Relaxed surfaces of PdCd4 (I4/m)

Miller indices refer to the conventional cell with roughly a = 6.6 Å, c = 4.2 Å. A slab's termination, or an adsorbate's site, needn't be the most stable one. Unless it was free, the lattice is the bulk crystal's, which may come from another functional.

A (121) slab (24 Cd and 6 Pd atoms), relaxed in r2SCAN+rVV10:
30
Lattice="5.1897 0 0 2.4284 7.3921 0 0 0 26.6066" pbc="T T F"
Cd 3.53 3.13 6.928
Cd 0.955 1.677 6.974
Cd 3.628 0.043 7.094
Cd 3.419 6.007 7.071
Pd 6.035 4.534 7.426
Cd 2.546 1.462 9.638
Cd 5.18 2.857 9.602
Cd 2.515 4.47 9.617
Cd 5.071 5.973 9.592
Pd 7.605 7.363 9.727
Cd 4.263 1.423 12.036
Pd 1.613 2.868 12.103
Cd 4.168 4.323 12.107
Cd 6.783 5.777 12.098
Cd 4.084 7.353 12.073
Cd 0.773 1.281 14.533
Cd 3.263 2.856 14.509
Cd 5.878 4.311 14.5
Pd 3.244 5.766 14.504
Cd 5.783 7.21 14.57
Pd 2.441 1.271 16.88
Cd 4.975 2.661 17.015
Cd 2.342 4.164 16.99
Cd 4.866 5.777 17.005
Cd 7.5 7.172 16.969
Pd 4.012 4.1 19.18
Cd 3.99 1.198 19.512
Cd 1.438 2.627 19.535
Cd 3.902 6.957 19.632
Cd 6.517 5.503 19.678

A (231) slab (28 Cd and 7 Pd atoms), relaxed in r2SCAN+rVV10:
35
Lattice="5.1897 0 0 -1.1423 10.5534 0 0 0 25.9113" pbc="T T F"
Cd 4.737 2.954 7.388
Cd 2.066 1.632 7.487
Cd 0.756 9.387 7.895
Pd 4.51 0.298 8.142
Cd 3.346 8.038 8.252
Cd 0.806 6.483 8.593
Cd 3.352 5.16 8.93
Pd 0.914 3.804 9.64
Cd 3.505 2.393 9.983
Cd 0.918 0.959 10.296
Cd 2.414 9.934 10.566
Cd -0.223 8.552 10.83
Pd 2.401 7.16 11.241
Cd -0.122 5.758 11.401
Cd 2.524 4.41 11.91
Cd 0.028 2.88 12.379
Cd 2.596 1.433 12.722
Pd 0 0 12.956
Cd 1.452 9.12 13.189
Cd 4.02 7.673 13.532
Cd 1.524 6.144 14.001
Cd 4.169 4.796 14.51
Pd 1.647 3.393 14.671
Cd 4.271 2.001 15.082
Cd 1.633 0.619 15.346
Cd 3.13 9.594 15.616
Cd 0.543 8.16 15.929
Pd 3.133 6.75 16.272
Cd 0.695 5.393 16.982
Cd 3.241 4.07 17.318
Cd 0.702 2.515 17.659
Pd -0.462 10.255 17.769
Cd 3.292 1.166 18.016
Cd 1.981 8.921 18.425
Cd -0.69 7.6 18.523

A (211) slab (24 Cd and 6 Pd atoms), relaxed in r2SCAN+rVV10 with the first 12 atoms held:
30
Lattice="5.1897 0 0 -2.4284 7.3921 0 0 0 28.4087" pbc="T T F"
Cd -0.783 5.017 11.503
Cd 0.915 2.593 12.048
Cd 2.656 0.285 12.483
Cd 1.925 5.253 13.028
Pd 3.571 2.878 13.48
Cd 0.027 0.503 13.932
Cd -0.704 5.47 14.477
Cd 1.037 3.163 14.912
Cd 2.735 0.739 15.457
Pd 1.952 5.756 15.909
Cd 3.597 3.381 16.361
Cd 0.105 0.956 16.906
Cd 1.775 4.221 7.293
Cd 3.619 1.915 7.539
Cd 2.836 6.804 7.983
Pd -0.784 4.418 8.736
Cd 0.895 2.049 9.031
Cd 0.162 7.065 9.415
Cd 1.855 4.804 10.107
Cd 3.555 2.323 10.596
Pd -2.412 7.383 11.071
Cd -0.648 5.897 17.531
Cd 1.224 3.628 17.967
Pd 2.621 1.19 18.095
Cd 1.968 6.549 18.779
Cd 4.097 2.681 19.704
Pd 0.311 4.973 20.206
Cd 2.118 0.128 20.657
Cd 2.962 5.243 21.14
Cd 1.426 2.741 21.162

A (132) slab (28 Cd and 7 Pd atoms), relaxed in r2SCAN+rVV10:
35
Lattice="5.1897 0 0 -1.9518 12.1514 0 0 0 24.4383" pbc="T T F"
Cd 0.649 2.176 7.289
Cd 3.354 3.745 7.359
Pd 0.797 4.926 8.09
Cd 3.435 6.495 8.071
Cd 0.885 7.802 8.301
Cd 3.411 9.473 8.341
Cd 0.795 10.818 8.546
Pd 0.082 0.047 9.218
Cd 2.659 1.401 9.294
Cd -0.005 2.888 9.968
Cd 2.501 4.399 10.247
Cd -0.13 5.878 10.525
Pd 2.425 7.214 10.883
Cd -0.227 8.671 11.025
Cd 2.396 10.062 11.139
Cd -0.281 11.653 11.48
Cd 4.248 0.892 11.789
Pd 1.619 2.334 12.219
Cd 4.18 3.777 12.649
Cd 1.567 5.167 12.959
Cd 4.08 6.758 13.299
Cd 1.513 8.149 13.413
Pd -1.139 9.606 13.555
Cd 1.416 10.942 13.913
Cd 0.737 0.269 14.191
Cd 3.243 1.781 14.47
Cd 0.579 3.267 15.144
Pd 3.156 4.622 15.221
Cd 0.491 6.002 15.892
Cd 3.065 7.347 16.097
Cd 0.401 9.018 16.138
Pd 0.489 11.894 16.348
Cd 3.041 10.325 16.368
Cd -0.116 0.923 17.079
Cd 2.589 2.493 17.149

A (301) slab (24 Cd and 6 Pd atoms), relaxed in r2SCAN+rVV10:
30
Lattice="6.7427 0 0 3.3713 7.0124 0 0 0 25.7194" pbc="T T F"
Cd 3.569 2.166 7.502
Cd 8.454 4.43 7.631
Cd 0.908 1.489 7.774
Pd 6.592 6.531 8.283
Cd 5.803 3.847 8.428
Cd 3.944 5.952 8.982
Cd 5.332 1.119 9.488
Pd 3.395 3.378 10.086
Cd 8.131 5.449 10.336
Cd 2.557 0.698 10.632
Cd 7.386 2.732 10.995
Cd 5.35 4.903 11.455
Pd 3.364 6.979 11.869
Cd 4.834 2.096 12.267
Cd 2.685 4.237 12.662
Cd 7.429 6.37 13.057
Cd 1.909 1.498 13.453
Pd 6.75 3.628 13.851
Cd 4.764 5.704 14.265
Cd 6.1 0.862 14.724
Cd 4.186 2.896 15.087
Cd 8.726 5.158 15.383
Pd 3.347 0.217 15.633
Cd 1.411 2.476 16.232
Cd 6.17 4.655 16.738
Cd 4.311 6.76 17.291
Pd 3.522 4.076 17.436
Cd 5.834 2.105 17.946
Cd 8.403 6.177 18.088
Cd 3.174 1.429 18.217

A (310) slab (24 Cd and 6 Pd atoms), relaxed in r2SCAN+rVV10:
30
Lattice="4.0992 0 0 2.0496 10.6611 0 0 0 25.1337" pbc="T T F"
Cd 4.1 2.409 7.031
Cd 4.1 6.196 7.03
Cd 2.05 8.533 7.143
Cd 2.054 0.054 7.222
Pd 2.051 4.294 7.531
Cd 2.049 2.047 9.288
Cd 4.1 4.301 9.411
Cd 2.05 6.428 9.404
Cd 4.1 8.599 9.369
Pd 2.05 10.643 9.417
Cd 2.05 0.026 11.455
Cd 4.099 2.105 11.518
Cd 2.05 4.323 11.538
Pd 4.1 6.398 11.52
Cd 2.05 8.473 11.478
Pd 2.049 2.131 13.614
Cd 4.099 4.206 13.596
Cd 2.05 6.424 13.615
Cd 4.099 0.056 13.655
Cd 4.099 8.503 13.678
Cd 4.098 2.101 15.73
Cd 2.049 4.228 15.722
Pd 2.049 8.547 15.717
Cd 4.1 6.482 15.846
Cd 4.098 10.591 15.765
Pd 4.098 4.235 17.602
Cd 4.095 8.475 17.911
Cd 2.049 10.657 17.991
Cd 2.049 2.333 18.103
Cd 2.049 6.12 18.103

A (211) slab (48 Cd and 12 Pd atoms), relaxed in r2SCAN+rVV10:
60
Lattice="7.7807 0 0 3.2395 9.8609 0 0 0 28.9541" pbc="T T F"
Cd 8.899 7.866 7.536
Cd 5.92 9.063 7.614
Pd 3.2 9.604 7.601
Cd 6.079 3.581 7.967
Cd 3.856 7.023 7.978
Cd 5.298 0.851 8.228
Cd 3.318 3.147 8.418
Cd 0.716 2.173 8.557
Cd 6.841 6.309 8.553
Cd 9.477 5.291 9.467
Pd 2.967 0.692 9.847
Pd 4.615 5.244 9.811
Cd 3.423 9.695 10.248
Cd 8.429 8.834 10.554
Cd 7.107 3.959 10.669
Cd 5.739 7.821 10.837
Cd 4.43 2.766 11.078
Cd 2.967 6.978 11.444
Cd 1.39 2.139 11.63
Pd 8.045 6.28 11.976
Pd 6.452 1.242 12.252
Cd 5.285 5.359 12.507
Cd 3.637 0.447 12.591
Cd 2.479 4.52 12.943
Cd 4.09 9.427 13.069
Cd 9.142 8.523 13.415
Cd 7.532 3.6 13.517
Cd 6.29 7.673 13.899
Cd 4.696 2.735 14.095
Pd 3.538 6.815 14.415
Pd 1.957 1.954 14.539
Cd 8.579 6.034 14.859
Cd 6.985 1.096 15.055
Cd 5.744 5.169 15.437
Cd 4.134 0.247 15.539
Cd 4.644 9.204 15.885
Cd 3.016 4.25 16.011
Cd 7.99 3.411 16.447
Cd 9.639 8.323 16.363
Pd 6.823 7.528 16.702
Pd 5.23 2.49 16.978
Cd 4.105 6.631 17.324
Cd 2.528 1.792 17.51
Cd 8.846 6.003 17.876
Cd 7.537 0.948 18.117
Cd 6.169 4.811 18.285
Cd 8.086 9.797 18.4
Cd 5.311 8.936 18.706
Pd 8.66 3.526 19.143
Pd 10.308 8.077 19.107
Cd 3.799 3.479 19.488
Cd 6.435 2.46 20.401
Cd 4.779 6.597 20.397
Cd 2.177 5.622 20.536
Cd 7.978 7.919 20.726
Cd 1.639 1.746 20.976
Cd 7.197 5.189 20.987
Cd 10.595 9.568 21.341
Cd 4.376 0.904 21.418
Pd 5.534 9.026 21.353

A (112) slab (24 Cd and 6 Pd atoms), relaxed in r2SCAN+rVV10:
30
Lattice="5.1897 0 0 0 9.5356 0 0 0 25.2776" pbc="T T F"
Cd 3.921 8.864 7.637
Cd 2.882 4.758 7.652
Cd 1.532 0.843 7.873
Cd 1.378 7.368 7.988
Cd 4.068 2.239 8.142
Pd 0.303 4.67 8.31
Cd 4.203 6.691 9.574
Pd 5.177 9.534 10.036
Cd 0.979 2.741 10.103
Cd 1.704 5.601 10.508
Cd 2.575 8.777 10.778
Cd 3.582 1.97 11.267
Pd 4.404 4.811 11.757
Cd 0.045 7.638 12.129
Cd 0.932 0.936 12.53
Cd 1.829 3.832 12.747
Cd 2.717 6.665 13.148
Pd 3.547 9.492 13.521
Cd 4.369 2.797 14.01
Cd 0.186 5.527 14.5
Cd 1.057 8.702 14.77
Cd 1.782 2.027 15.174
Pd 2.774 4.769 15.242
Cd 3.748 7.612 15.704
Pd 2.458 0.098 16.968
Cd 3.883 2.529 17.135
Cd 1.383 6.935 17.29
Cd 1.229 3.925 17.405
Cd 5.068 0.01 17.626
Cd 4.03 5.439 17.64

A (321) slab (28 Cd and 7 Pd atoms), relaxed in r2SCAN+rVV10:
35
Lattice="5.1897 0 0 1.1423 10.5534 0 0 0 26.0186" pbc="T T F"
Cd 1.178 1.571 7.408
Cd 2.326 4.41 7.532
Cd 3.604 9.726 8.148
Pd 3.129 7.007 8.347
Cd 3.778 2.075 8.548
Cd 4.894 4.985 8.607
Cd 5.755 7.912 8.588
Pd 1.223 10.501 9.678
Cd 1.01 2.759 10.08
Cd 2.081 5.5 10.376
Cd 2.811 8.338 10.678
Cd 2.725 0.562 10.854
Pd 3.623 3.306 11.317
Cd 4.597 6.104 11.6
Cd 5.483 8.871 11.997
Cd 5.231 1.126 12.325
Cd 1.035 3.956 12.666
Pd 1.952 6.72 13.009
Cd 2.868 9.483 13.353
Cd 2.72 1.76 13.694
Cd 3.61 4.568 14.022
Cd 4.496 7.335 14.418
Pd 5.47 10.133 14.702
Cd 5.226 2.324 15.165
Cd 1.092 5.101 15.341
Cd 1.822 7.939 15.643
Cd 1.751 0.127 15.939
Pd 2.681 2.938 16.341
Cd 3.338 5.527 17.43
Cd 4.199 8.454 17.412
Cd 4.173 0.81 17.47
Pd 0.775 6.432 17.672
Cd 5.49 3.713 17.871
Cd 1.578 9.029 18.487
Cd 1.584 1.315 18.611
